Relaxed structures: In6Te2S

In In6Te2S, every In atom was replaced by Y, La or Lu. Each began in the structure of In6Te2S, and the atoms and the lattice relaxed within its symmetry.

In6Te2S (C2/m), relaxed in r2SCAN (VASP):
{"group": "C2/m", "cell": {"a": 13.356, "b": 4.297, "c": 9.268, "beta": 93.41}, "sites": [["In", "4i", 0.0003, 0, 0.3084], ["In", "4i", 0.1503, 0.5, 0.9954], ["In", "4i", 0.165, 0.5, 0.6616], ["S", "2a", 0, 0, 0], ["Te", "4i", 0.1683, 0.5, 0.328]]}

In6Te2S (C2/m), relaxed in PBEsol (GPAW):
{"group": "C2/m", "cell": {"a": 13.14, "b": 4.196, "c": 9.09, "beta": 95.21}, "sites": [["In", "4i", 0.0051, 0, 0.3125], ["In", "4i", 0.1499, 0.5, 0.9904], ["In", "4i", 0.1578, 0.5, 0.6555], ["S", "2a", 0, 0, 0], ["Te", "4i", 0.1738, 0.5, 0.325]]}

Y6Te2S (C2/m), relaxed in PBEsol (GPAW) (doubtful: the cell's symmetry or starting geometry may have kept it from a lower structure):
{"group": "C2/m", "cell": {"a": 14.859, "b": 3.88, "c": 9.388, "beta": 106.19}, "sites": [["S", "2a", 0, 0, 0], ["Te", "4i", 0.17, 0.5, 0.3358], ["Y", "4i", 0.0134, 0, 0.2991], ["Y", "4i", 0.135, 0.5, 0.009], ["Y", "4i", 0.1763, 0.5, 0.6585]]}

Lu6Te2S (C2/m), relaxed in PBEsol (GPAW):
{"group": "C2/m", "cell": {"a": 14.542, "b": 3.752, "c": 9.167, "beta": 107.31}, "sites": [["Lu", "4i", 0.0102, 0, 0.301], ["Lu", "4i", 0.1393, 0.5, 0.006], ["Lu", "4i", 0.1722, 0.5, 0.6616], ["S", "2a", 0, 0, 0], ["Te", "4i", 0.1704, 0.5, 0.3359]]}

Y6Te2S (C2/m), held on the lattice of In6Te2S, relaxed in r2SCAN (VASP):
{"group": "C2/m", "cell": {"a": 13.354, "b": 4.297, "c": 9.267, "beta": 93.39}, "sites": [["S", "2a", 0, 0, 0], ["Te", "4i", 0.247, 0.5, 0.2399], ["Y", "4i", 0.0656, 0, 0.2754], ["Y", "4i", 0.1276, 0.5, 0.9416], ["Y", "4i", 0.1416, 0.5, 0.5529]]}

Y6Te2S (C2/m), held on the lattice of In6Te2S, relaxed in PBEsol (GPAW):
{"group": "C2/m", "cell": {"a": 13.143, "b": 4.196, "c": 9.091, "beta": 95.18}, "sites": [["S", "2a", 0, 0, 0], ["Te", "4i", 0.2441, 0.5, 0.2445], ["Y", "4i", 0.0639, 0, 0.2786], ["Y", "4i", 0.1276, 0.5, 0.936], ["Y", "4i", 0.1394, 0.5, 0.5537]]}
